Relaxed structures from a DFT study of a Ge vacancy near the interface of SiO2 on relaxed Si0.75Ge0.25(001)

They can include metastable forms and reference structures, such as a clean host or a free molecule. Learned potentials proposed many of the starting structures, and made any amorphous part.

A periodic cell (Ge23H4O72Si112, charge -2), relaxed in HSE06:
211
Lattice="10.9898 0 0 0 10.9898 0 0.0872 0.6446 30.3031" pbc="T T T"
O 10.609 5.238 0.135
H 2.742 8.288 0.061
O 10.952 0.309 0.361
O 5.338 9.066 0.441
O 3.543 10.883 0.435
Ge 6.631 1.161 0.58
Ge 1.744 7.269 0.603
Si 4.73 4.676 0.769
Si 6.617 6.227 0.81
Si 0.995 1.477 0.866
Si 9.524 4.332 0.938
Si 9.901 10.142 0.862
Si 5.796 8.197 1.774
Si 2.773 0.345 1.855
Si 2.911 5.661 1.948
Si 5.611 2.85 1.989
Si 0.147 8.449 2.002
Si 8.229 0.17 2.097
Si 10.869 2.935 2.207
Si 8.261 5.62 2.336
Si 4.183 1.531 3.337
Si 1.486 4.286 3.316
Si 4.239 7.078 3.286
Si 6.978 9.621 3.32
Si 1.585 9.776 3.307
Si 9.758 7.098 3.418
Si 9.56 1.526 3.509
Si 6.944 4.117 3.509
Ge 0.094 0.106 4.7
Si 2.832 2.913 4.701
Ge 5.53 5.616 4.735
Si 2.91 8.412 4.734
Ge 5.531 11.002 4.7
Ge 0.158 5.656 4.778
Si 8.376 8.414 4.772
Si 8.302 2.873 4.912
Ge 1.478 1.519 6.116
Si 4.142 4.248 6.142
Ge 6.976 7.028 6.128
Ge 6.905 1.443 6.161
Si 9.713 4.278 6.151
Ge 1.612 7.021 6.232
Si 4.237 9.638 6.235
Si 9.734 9.745 6.157
Si 0.069 2.903 7.48
Si 5.548 2.911 7.475
Si 8.318 5.615 7.491
Si 0.109 8.386 7.526
Si 2.861 11.094 7.497
Si 8.34 11.102 7.503
Si 3.021 5.625 7.698
Si 5.543 8.194 7.68
Si 4.147 1.576 8.829
Si 9.638 1.581 8.817
Si 1.438 4.269 8.804
Si 6.713 4.484 8.8
Si 9.631 7.057 8.829
Si 6.933 9.744 8.8
Si 1.558 9.677 8.875
Si 4.699 6.431 9.46
Si 8.205 3.041 10.092
Si 2.807 2.98 10.188
Ge 11.01 5.646 10.171
Si 3.007 8.23 10.228
Si 8.248 8.425 10.193
Ge 0.076 11.144 10.181
Ge 5.533 11.152 10.174
Si 4.124 4.6 11.296
Ge 6.602 7.039 11.302
Ge 6.897 1.668 11.55
Si 9.558 4.316 11.54
Si 9.59 9.814 11.515
Ge 1.422 1.641 11.591
Ge 1.397 7.072 11.585
Si 4.131 9.805 11.582
Si 5.46 3.193 12.758
Si 8.115 5.738 12.758
Si 10.968 3.022 12.945
Si 2.747 5.627 12.928
Si 10.914 8.448 12.857
Si 5.487 8.454 12.929
Si 2.817 11.224 12.919
Si 8.285 11.217 12.897
Si 1.337 9.816 14.106
Si 4.207 1.738 14.165
Si 9.526 7.034 14.162
Si 4.032 7.092 14.248
Si 6.931 9.8 14.217
Si 9.611 1.637 14.265
Si 6.813 4.462 14.25
Si 1.381 4.324 14.364
Si 8.225 3.069 15.538
Si 2.607 8.455 15.527
Ge 5.64 11.286 15.53
Si 8.285 8.437 15.586
Ge 11.025 11.193 15.578
Si 2.768 2.889 15.675
Ge 10.962 5.797 15.693
Ge 5.424 5.855 15.724
Ge 3.727 10.224 16.596
Si 1.979 0.876 16.769
Si 10.077 9.389 16.781
Si 7.076 1.637 16.944
Si 0.82 7.74 16.91
Si 4.154 4.276 17.01
Ge 9.697 4.192 17.071
Si 6.851 7.289 17.076
H 10.706 3.132 17.538
O 8.284 1.023 17.917
O 7.508 6.183 18.074
O 6.273 8.42 18.147
H 3.965 9.857 18.055
Si 5.419 2.668 18.188
O 3.257 5.076 18.185
O 9.678 9.813 18.341
O 1.814 0.724 18.445
O 4.31 1.529 18.61
O 1.031 7.593 18.573
Si 8.69 5.425 18.858
Si 8.79 10.966 19.03
O 0.846 5.109 19.304
Si 2.884 1.521 19.357
O 2.222 2.971 19.422
Si 2.343 4.545 19.403
O 9.713 6.555 19.448
O 5.977 3.181 19.629
Si 0.323 6.602 19.63
Si 6.428 9.072 19.611
O 7.45 10.314 19.666
O 9.681 0.697 20.203
O 8.017 4.718 20.169
O 4.98 9.591 20.158
Si 6.577 4.209 20.687
O 6.957 7.996 20.723
O 2.94 4.946 20.846
O 3.16 1.044 20.872
O 5.516 5.414 20.871
O 3.773 7.396 20.902
O 0.715 6.919 21.17
Si 4.086 5.899 21.413
Si 4.187 8.877 21.378
Si 10.282 11.332 21.664
O 0.88 0.535 21.899
O 2.877 9.677 21.857
O 10.012 9.764 21.907
O 6.761 3.424 22.084
Si 2.458 11.233 22.073
Si 6.735 8.047 22.326
O 5.269 8.703 22.596
Si 0.423 6.657 22.73
O 9.507 1.183 22.802
O 6.875 6.566 22.93
O 4.019 5.848 23.025
O 10.916 5.172 23.147
O 10.122 7.518 23.132
O 7.834 8.952 23.063
Si 9.436 8.952 23.16
O 2.996 0.652 23.544
Si 6.377 3.086 23.607
O 1.741 6.992 23.621
O 5.043 2.205 23.726
Si 9.101 1.857 24.207
O 7.535 2.176 24.234
Si 3.082 6.329 24.252
O 9.934 3.201 24.397
O 6.221 4.482 24.417
Si 7.042 5.879 24.381
Si 10.04 4.791 24.46
Si 3.96 1.402 24.609
O 8.596 5.506 24.552
O 9.799 9.541 24.584
O 2.763 5.049 25.167
O 3.878 7.398 25.165
O 3.079 2.482 25.409
O 9.388 0.927 25.487
O 6.472 6.93 25.48
O 4.652 11.43 25.729
O 10.818 5.194 25.807
Si 10.042 10.493 25.823
O 0.652 10.62 25.998
Si 3.177 3.882 26.192
Si 5.125 7.517 26.201
O 5.233 9.064 26.661
O 4.621 4.106 26.873
Si 4.497 10.463 27.043
O 9.396 9.863 27.163
O 2.911 10.237 27.257
O 2.187 3.853 27.437
Si 10.587 5.11 27.398
Si 1.435 10.834 27.397
O 4.892 6.619 27.522
O 1.365 1.405 27.725
O 9.096 5.617 27.763
O 10.741 3.58 27.954
Si 5.163 5.098 28.032
O 6.726 4.717 28.145
O 0.693 6.109 28.06
Si 1.198 2.904 28.265
O 0.643 10.005 28.528
O 5.053 11.052 28.459
Si 10.078 9.521 28.593
Si 7.97 5.408 28.903
O 10.132 7.963 28.938
Si 0.333 6.949 29.41
O 4.47 4.941 29.48
H 7.416 2.338 29.638
O 7.409 6.782 29.582
O 1.573 2.926 29.82
O 9.282 10.278 29.762
O 8.574 4.44 30.064
Si 5.095 11.168 30.117

A periodic cell (Ge23H4O72Si112, charge -2), relaxed in HSE06:
211
Lattice="10.9898 0 0 0 10.9898 0 0.0872 0.6446 30.3031" pbc="T T T"
H 2.675 8.364 0.073
O 10.554 5.301 0.17
O 10.869 0.399 0.359
O 3.467 10.98 0.411
O 5.251 9.156 0.475
Ge 6.555 1.251 0.591
Ge 1.672 7.351 0.616
Si 4.64 4.762 0.774
Si 6.526 6.314 0.802
Si 0.913 1.567 0.864
Si 9.82 10.23 0.859
Si 9.447 4.409 0.958
Si 2.698 0.439 1.833
Si 5.722 8.289 1.8
Si 5.539 2.953 1.992
Si 2.812 5.736 1.968
Si 0.06 8.534 1.992
Si 8.153 0.26 2.108
Si 10.779 3.007 2.226
Si 8.159 5.703 2.328
Si 4.088 1.655 3.313
Si 4.168 7.144 3.285
Si 1.497 9.875 3.276
Si 1.356 4.382 3.352
Si 9.635 7.197 3.39
Si 6.882 9.75 3.354
Si 9.47 1.612 3.543
Si 6.873 4.197 3.529
Ge 0.017 0.187 4.706
Ge 5.465 0.231 4.715
Si 2.732 3.004 4.7
Ge 5.455 5.692 4.747
Si 2.818 8.506 4.675
Ge 10.931 5.731 4.788
Si 8.291 8.516 4.771
Si 8.22 2.969 4.966
Ge 1.364 1.632 6.124
Si 4.06 4.317 6.135
Ge 1.413 7.149 6.099
Ge 6.93 7.094 6.122
Si 4.114 9.833 6.111
Si 9.628 9.859 6.165
Ge 6.79 1.664 6.311
Si 9.511 4.399 6.299
Si 5.491 8.459 7.449
Si 2.767 0.202 7.472
Si 8.261 0.229 7.541
Si 10.961 3 7.524
Si 2.77 5.727 7.473
Si 11 8.475 7.502
Si 5.439 3.183 7.697
Si 8.046 5.698 7.723
Si 4.113 1.591 8.814
Si 1.432 4.309 8.824
Si 4.397 6.837 8.774
Si 9.614 7.084 8.815
Si 1.471 9.761 8.831
Si 6.915 9.773 8.817
Si 9.544 1.688 8.887
Si 6.208 4.959 9.442
Si 2.946 8.303 10.118
Si 2.825 2.963 10.192
Si 8.101 3.151 10.202
Ge 10.983 5.642 10.176
Si 8.268 8.418 10.19
Ge 0.032 11.188 10.19
Ge 5.542 11.186 10.174
Si 4.418 4.304 11.306
Ge 6.88 6.783 11.306
Ge 1.505 6.981 11.529
Si 4.22 9.715 11.525
Si 9.656 9.746 11.526
Ge 1.49 1.576 11.597
Ge 6.999 1.567 11.608
Si 9.652 4.229 11.598
Si 2.951 5.531 12.807
Si 5.583 8.275 12.813
Si 0.038 8.356 12.832
Si 5.56 2.98 12.892
Si 8.31 5.649 12.882
Si 2.905 11.116 12.895
Si 8.375 11.107 12.94
Si 0.087 2.937 12.974
Si 1.415 9.742 14.089
Si 4.295 1.555 14.233
Si 4.129 7 14.206
Si 9.699 6.952 14.225
Si 7.011 9.638 14.183
Si 9.697 1.56 14.288
Si 1.548 4.24 14.316
Si 6.913 4.366 14.284
Si 2.686 8.364 15.489
Si 8.313 2.978 15.57
Si 8.388 8.332 15.599
Ge 0.123 11.105 15.583
Ge 5.729 11.102 15.559
Si 2.869 2.779 15.678
Ge 0.139 5.687 15.715
Ge 5.506 5.776 15.714
Ge 3.793 10.098 16.625
Si 2.063 0.78 16.785
Si 10.165 9.306 16.796
Si 7.148 1.525 16.937
Si 0.918 7.655 16.91
Si 4.239 4.196 16.998
Ge 9.799 4.101 17.087
Si 6.929 7.202 17.078
H 10.784 3.033 17.587
O 8.365 0.933 17.907
O 3.32 5.009 18.148
O 7.562 6.078 18.071
O 6.356 8.338 18.149
H 3.983 9.696 18.081
Si 5.502 2.595 18.185
O 9.779 9.744 18.357
O 1.898 0.647 18.462
O 4.389 1.466 18.626
O 1.129 7.538 18.578
Si 8.764 5.353 18.858
Si 8.872 10.893 19.031
O 0.906 5.053 19.279
Si 2.957 1.472 19.362
O 2.286 2.919 19.392
Si 2.406 4.493 19.371
O 9.779 6.51 19.41
O 6.071 3.139 19.613
Si 0.388 6.547 19.612
Si 6.492 9.011 19.605
O 7.53 10.238 19.661
O 5.043 9.551 20.133
O 9.739 0.658 20.197
O 8.088 4.68 20.191
Si 6.629 4.184 20.679
O 7 7.949 20.739
O 2.999 4.91 20.809
O 5.562 5.39 20.838
O 3.223 1.035 20.89
O 3.818 7.372 20.884
O 0.751 6.852 21.159
Si 4.131 5.873 21.387
Si 4.229 8.858 21.353
Si 10.326 11.337 21.672
O 2.918 9.66 21.828
O 0.926 0.522 21.891
O 10.035 9.782 21.954
O 6.76 3.424 22.094
Si 2.502 11.213 22.071
Si 6.757 8.03 22.336
O 5.296 8.702 22.584
Si 0.435 6.623 22.718
O 9.564 1.241 22.779
O 4.038 5.824 22.999
O 6.858 6.553 22.954
O 10.135 7.497 23.088
O 7.856 8.932 23.078
O 10.916 5.151 23.167
Si 9.458 8.931 23.176
O 3.019 0.623 23.552
Si 6.378 3.084 23.616
O 1.753 6.974 23.599
O 5.039 2.211 23.746
Si 9.112 1.865 24.195
O 7.542 2.161 24.211
Si 3.098 6.317 24.222
O 6.228 4.471 24.445
Si 7.031 5.878 24.409
O 9.921 3.212 24.462
Si 10.032 4.804 24.484
Si 3.955 1.4 24.621
O 8.589 5.523 24.564
O 9.824 9.469 24.621
O 2.777 5.044 25.146
O 3.881 7.405 25.124
O 9.378 0.893 25.442
O 3.054 2.474 25.413
O 6.456 6.931 25.507
O 4.641 11.437 25.748
O 10.795 5.248 25.827
Si 10.033 10.475 25.824
O 0.637 10.629 26.021
Si 3.142 3.879 26.189
Si 5.094 7.528 26.198
O 5.182 9.071 26.681
O 4.569 4.092 26.91
Si 4.466 10.482 27.066
O 9.361 9.888 27.17
O 2.878 10.286 27.3
O 2.111 3.88 27.402
Si 10.529 5.167 27.414
Si 1.395 10.87 27.429
O 4.817 6.626 27.506
O 1.295 1.444 27.747
O 9.034 5.679 27.768
O 10.67 3.632 27.957
Si 5.098 5.119 28.045
O 0.63 6.161 28.091
O 6.666 4.762 28.162
Si 1.127 2.953 28.26
O 5.03 11.089 28.471
Si 10.023 9.574 28.613
O 0.593 10.046 28.558
Si 7.903 5.477 28.908
O 10.061 8.019 28.976
Si 0.269 7.008 29.436
O 4.396 4.99 29.49
H 7.342 2.424 29.648
O 7.326 6.851 29.576
O 1.496 3.01 29.817
O 9.212 10.357 29.756
O 8.511 4.519 30.073
Si 5.03 11.249 30.125

A periodic cell (Ge23H4O72Si112, charge -3, net moment 1 μB), relaxed in HSE06:
211
Lattice="10.9898 0 0 0 10.9898 0 0.0872 0.6446 30.3031" pbc="T T T"
H 2.71 8.323 0.043
O 10.593 5.256 0.13
O 10.917 0.353 0.332
O 5.302 9.101 0.44
O 3.514 10.928 0.416
Ge 6.606 1.2 0.585
Ge 1.719 7.306 0.601
Si 4.704 4.714 0.751
Si 6.583 6.262 0.776
Si 9.872 10.185 0.848
Si 0.961 1.515 0.856
Si 9.499 4.362 0.938
Si 2.741 0.392 1.839
Si 5.779 8.228 1.765
Si 2.889 5.694 1.936
Si 5.59 2.905 1.978
Si 0.111 8.492 1.986
Si 8.207 0.204 2.098
Si 10.843 2.966 2.21
Si 8.214 5.657 2.309
Si 4.148 1.602 3.305
Si 1.461 4.329 3.307
Si 4.219 7.114 3.273
Si 6.944 9.658 3.311
Si 1.548 9.826 3.285
Si 9.694 7.141 3.38
Si 9.532 1.563 3.519
Si 6.928 4.152 3.513
Ge 5.513 0.11 4.646
Ge 0.069 0.144 4.709
Si 2.813 2.969 4.705
Ge 0.074 5.688 4.72
Ge 5.509 5.654 4.729
Si 2.869 8.462 4.698
Si 8.336 8.447 4.769
Si 8.281 2.909 4.935
Ge 1.446 1.583 6.118
Ge 6.957 7.044 6.138
Ge 1.488 7.086 6.131
Si 4.18 9.779 6.137
Ge 6.861 1.497 6.187
Si 4.137 4.296 6.152
Si 9.684 4.328 6.172
Si 9.684 9.787 6.157
Si 2.832 0.18 7.501
Si 0.06 2.957 7.512
Si 5.544 2.98 7.536
Si 8.283 5.631 7.543
Si 2.86 5.7 7.549
Si 0.049 8.424 7.521
Si 5.522 8.398 7.518
Si 8.308 11.137 7.526
Si 9.646 1.589 8.843
Si 1.466 4.297 8.849
Si 6.942 9.745 8.847
Si 1.473 9.768 8.848
Si 4.143 1.617 8.859
Si 6.773 4.455 8.927
Si 9.608 7.079 8.856
Si 4.338 6.92 8.959
Si 8.247 3.007 10.142
Ge 10.999 5.65 10.185
Si 2.883 8.369 10.189
Ge 0.047 11.162 10.223
Ge 5.538 11.168 10.188
Si 2.897 3.06 10.26
Si 8.173 8.332 10.262
Ge 6.52 6.738 11.255
Si 4.356 4.59 11.367
Si 9.58 9.747 11.504
Ge 1.482 1.648 11.579
Ge 6.928 1.632 11.6
Si 9.597 4.293 11.589
Ge 1.448 7.02 11.589
Si 4.175 9.772 11.588
Si 8.165 5.719 12.808
Si 5.475 3.102 12.855
Si 2.837 5.558 12.914
Si 5.531 8.343 12.881
Si 10.945 8.4 12.851
Si 2.851 11.192 12.921
Si 8.311 11.15 12.919
Si 11.021 2.988 12.964
Si 1.361 9.783 14.095
Si 4.257 1.644 14.229
Si 9.587 6.977 14.197
Si 4.055 7.061 14.248
Si 6.936 9.718 14.209
Si 9.642 1.597 14.268
Si 6.862 4.412 14.28
Si 1.436 4.299 14.372
Si 2.622 8.416 15.524
Si 8.258 3.017 15.563
Si 8.318 8.385 15.59
Ge 0.065 11.153 15.58
Ge 5.67 11.18 15.58
Si 2.804 2.843 15.687
Ge 11.014 5.746 15.728
Ge 5.452 5.822 15.725
Ge 3.734 10.16 16.638
Si 2.003 0.836 16.782
Si 10.101 9.35 16.785
Si 7.098 1.579 16.949
Si 0.844 7.703 16.917
Si 4.185 4.243 17.012
Ge 9.727 4.145 17.093
Si 6.878 7.248 17.083
H 10.729 3.098 17.603
O 8.306 0.991 17.942
O 7.518 6.148 18.105
H 3.92 9.778 18.102
Si 5.449 2.637 18.186
O 3.282 5.038 18.195
O 6.304 8.39 18.158
O 9.714 9.781 18.353
O 1.831 0.699 18.466
O 4.333 1.51 18.637
O 1.063 7.58 18.589
Si 8.716 5.393 18.866
Si 8.824 10.932 19.037
O 0.867 5.091 19.319
Si 2.901 1.502 19.366
Si 2.362 4.52 19.407
O 2.232 2.947 19.453
O 9.733 6.534 19.455
O 6.017 3.157 19.629
Si 0.342 6.586 19.628
Si 6.459 9.046 19.614
O 7.492 10.276 19.692
O 9.711 0.677 20.209
O 8.049 4.702 20.198
O 5.015 9.579 20.168
Si 6.601 4.191 20.684
O 6.972 7.97 20.738
O 3.175 1.028 20.888
O 2.957 4.933 20.852
O 5.535 5.395 20.868
O 3.798 7.383 20.899
O 0.725 6.909 21.174
Si 4.106 5.885 21.405
Si 4.21 8.865 21.375
Si 10.298 11.317 21.67
O 0.894 0.508 21.923
O 2.896 9.657 21.861
O 10.015 9.753 21.919
O 6.764 3.418 22.094
Si 2.474 11.211 22.078
Si 6.743 8.031 22.334
O 5.28 8.691 22.606
Si 0.43 6.645 22.727
O 9.522 1.18 22.802
O 6.873 6.551 22.943
O 4.037 5.842 23.02
O 10.917 5.162 23.148
O 10.133 7.506 23.143
O 7.841 8.931 23.082
Si 9.443 8.937 23.169
O 3.007 0.629 23.554
Si 6.379 3.079 23.612
O 1.748 6.98 23.619
O 5.041 2.204 23.735
Si 9.103 1.853 24.203
O 7.535 2.16 24.233
Si 3.092 6.321 24.24
O 9.927 3.201 24.405
O 6.229 4.47 24.435
Si 7.04 5.871 24.394
Si 10.04 4.792 24.461
Si 3.962 1.393 24.613
O 8.597 5.507 24.563
O 9.81 9.532 24.589
O 2.772 5.039 25.152
O 3.878 7.396 25.157
O 3.071 2.469 25.412
O 9.39 0.924 25.483
O 6.468 6.926 25.491
O 4.658 11.428 25.735
O 10.82 5.203 25.804
Si 10.044 10.492 25.822
O 0.652 10.626 26.003
Si 3.168 3.874 26.184
Si 5.116 7.517 26.201
O 5.217 9.062 26.671
O 4.609 4.094 26.873
Si 4.492 10.469 27.052
O 9.389 9.867 27.158
O 2.903 10.257 27.268
O 2.164 3.863 27.418
Si 10.573 5.13 27.395
Si 1.425 10.848 27.406
O 4.87 6.614 27.514
O 1.343 1.421 27.728
O 9.078 5.636 27.745
O 10.721 3.599 27.946
Si 5.146 5.095 28.028
O 6.711 4.725 28.137
O 0.675 6.131 28.058
Si 1.177 2.924 28.259
O 0.628 10.019 28.533
O 5.049 11.072 28.458
Si 10.061 9.539 28.596
Si 7.952 5.429 28.89
O 10.111 7.982 28.941
Si 0.317 6.971 29.412
O 4.444 4.941 29.467
O 7.386 6.808 29.549
H 7.389 2.363 29.633
O 9.256 10.31 29.747
O 1.551 2.964 29.812
O 8.559 4.468 30.052
Si 5.073 11.205 30.121

A periodic cell (Ge23H4O72Si112, charge -4), relaxed in HSE06:
211
Lattice="10.9898 0 0 0 10.9898 0 0.0872 0.6446 30.3031" pbc="T T T"
H 2.696 8.336 0.043
O 10.587 5.26 0.123
O 10.911 0.368 0.333
O 5.295 9.113 0.444
O 3.512 10.951 0.421
Ge 6.606 1.213 0.595
Ge 1.714 7.318 0.618
Si 4.703 4.727 0.755
Si 6.579 6.279 0.778
Si 0.956 1.528 0.865
Si 9.495 4.374 0.949
Si 9.869 10.199 0.862
Si 5.776 8.242 1.774
Si 2.738 0.412 1.85
Si 2.891 5.706 1.949
Si 5.587 2.922 1.987
Si 0.103 8.506 2
Si 8.204 0.215 2.112
Si 10.844 2.982 2.221
Si 8.207 5.673 2.311
Si 4.144 1.63 3.318
Si 1.462 4.348 3.325
Si 4.224 7.125 3.286
Si 6.932 9.673 3.325
Si 1.549 9.841 3.291
Si 9.683 7.154 3.393
Si 9.531 1.576 3.53
Si 6.926 4.168 3.524
Ge 5.512 0.145 4.658
Ge 0.067 0.157 4.719
Si 2.824 3.002 4.732
Ge 0.072 5.711 4.732
Si 2.868 8.479 4.703
Ge 5.512 5.668 4.751
Si 8.317 8.453 4.785
Si 8.282 2.925 4.945
Ge 1.447 1.605 6.12
Ge 1.496 7.099 6.143
Si 4.179 9.803 6.134
Ge 6.853 1.536 6.215
Si 4.144 4.332 6.2
Si 9.682 4.346 6.183
Ge 6.941 7.057 6.18
Si 9.672 9.797 6.159
Si 2.827 0.201 7.5
Si 0.066 2.973 7.519
Si 0.043 8.439 7.518
Si 5.479 8.42 7.536
Si 8.302 11.149 7.529
Si 5.57 3.031 7.594
Si 8.283 5.629 7.569
Si 2.886 5.766 7.592
Si 9.667 1.576 8.844
Si 1.48 4.324 8.845
Si 6.941 9.743 8.843
Si 1.445 9.803 8.845
Si 4.156 1.626 8.86
Si 9.612 7.089 8.858
Si 6.837 4.462 9.039
Si 4.35 6.974 9.048
Si 8.3 2.972 10.142
Si 2.844 8.42 10.146
Si 2.903 3.067 10.25
Ge 10.996 5.649 10.19
Ge 0.033 11.156 10.228
Ge 5.537 11.162 10.191
Si 8.126 8.283 10.26
Ge 6.36 6.537 11.037
Si 4.368 4.557 11.399
Si 9.554 9.713 11.484
Ge 1.488 1.647 11.577
Ge 6.946 1.617 11.594
Si 9.609 4.28 11.603
Ge 1.453 7.037 11.569
Si 4.158 9.765 11.579
Si 8.135 5.723 12.742
Si 5.521 8.273 12.791
Si 10.932 8.385 12.842
Si 5.497 3.073 12.868
Si 2.834 5.568 12.904
Si 8.306 11.118 12.913
Si 2.852 11.186 12.916
Si 0.041 2.974 12.965
Si 1.352 9.774 14.082
Si 4.263 1.624 14.231
Si 9.571 6.941 14.167
Si 4.057 7.065 14.229
Si 6.911 9.662 14.16
Si 9.641 1.577 14.257
Si 6.886 4.409 14.262
Si 1.443 4.288 14.362
Si 2.613 8.402 15.511
Si 8.256 2.997 15.553
Si 8.313 8.361 15.563
Ge 0.061 11.142 15.577
Ge 5.676 11.139 15.562
Si 2.811 2.834 15.684
Ge 11.014 5.736 15.712
Ge 5.455 5.813 15.702
Ge 3.728 10.145 16.626
Si 2.002 0.827 16.775
Si 10.091 9.332 16.766
Si 7.099 1.552 16.932
Si 0.837 7.691 16.904
Si 4.193 4.237 17.002
Ge 9.728 4.129 17.076
Si 6.879 7.235 17.065
H 10.728 3.09 17.61
O 8.3 0.982 17.953
O 7.516 6.141 18.102
H 3.912 9.763 18.093
Si 5.455 2.626 18.164
O 3.299 5.021 18.208
O 6.309 8.38 18.151
O 9.706 9.762 18.343
O 1.832 0.693 18.467
O 4.337 1.505 18.631
O 1.06 7.574 18.585
Si 8.716 5.378 18.849
Si 8.825 10.914 19.03
O 0.874 5.081 19.321
Si 2.907 1.492 19.359
Si 2.368 4.508 19.41
O 2.236 2.936 19.474
O 9.732 6.517 19.452
O 6.021 3.144 19.615
Si 0.342 6.575 19.616
Si 6.463 9.032 19.604
O 7.5 10.257 19.703
O 9.719 0.655 20.207
O 8.05 4.694 20.191
O 5.021 9.569 20.166
Si 6.602 4.179 20.668
O 6.969 7.952 20.731
O 3.191 1.012 20.882
O 2.952 4.927 20.861
O 5.534 5.381 20.866
O 3.801 7.375 20.899
O 0.719 6.903 21.169
Si 4.109 5.875 21.403
Si 4.216 8.857 21.371
Si 10.309 11.313 21.667
O 0.905 0.507 21.92
O 2.904 9.648 21.865
O 10.032 9.752 21.939
O 6.762 3.408 22.084
Si 2.486 11.205 22.073
Si 6.746 8.022 22.325
O 5.285 8.684 22.604
Si 0.433 6.639 22.72
O 9.54 1.188 22.797
O 6.878 6.544 22.94
O 4.046 5.839 23.021
O 10.918 5.158 23.149
O 7.846 8.923 23.071
O 10.141 7.502 23.152
Si 9.447 8.931 23.177
O 3.015 0.626 23.552
Si 6.385 3.074 23.602
O 1.752 6.973 23.61
O 5.048 2.198 23.737
Si 9.113 1.854 24.198
O 7.544 2.157 24.222
Si 3.097 6.32 24.236
O 9.93 3.205 24.414
O 6.235 4.464 24.43
Si 7.041 5.868 24.392
Si 10.043 4.796 24.466
Si 3.965 1.392 24.614
O 8.598 5.508 24.566
O 9.788 9.518 24.608
O 2.779 5.04 25.152
O 3.876 7.401 25.152
O 3.074 2.472 25.407
O 9.396 0.923 25.477
O 6.463 6.925 25.486
O 4.657 11.429 25.739
O 10.822 5.216 25.806
Si 10.039 10.489 25.829
O 0.649 10.618 26.003
Si 3.173 3.875 26.186
Si 5.113 7.519 26.2
O 5.214 9.064 26.671
O 4.613 4.094 26.874
Si 4.489 10.471 27.06
O 9.383 9.883 27.171
O 2.899 10.258 27.265
O 2.167 3.865 27.417
Si 10.573 5.141 27.399
Si 1.422 10.853 27.406
O 4.863 6.613 27.508
O 1.341 1.428 27.713
O 9.076 5.641 27.746
O 10.722 3.605 27.939
Si 5.147 5.097 28.032
O 6.714 4.734 28.133
O 0.675 6.141 28.06
Si 1.176 2.928 28.26
O 0.624 10.033 28.537
O 5.043 11.077 28.463
Si 10.058 9.55 28.609
Si 7.952 5.438 28.896
O 10.112 7.99 28.938
Si 0.319 6.982 29.42
O 4.443 4.945 29.467
O 7.383 6.819 29.544
H 7.384 2.369 29.636
O 1.546 2.967 29.809
O 9.252 10.32 29.756
O 8.558 4.477 30.056
Si 5.07 11.22 30.132
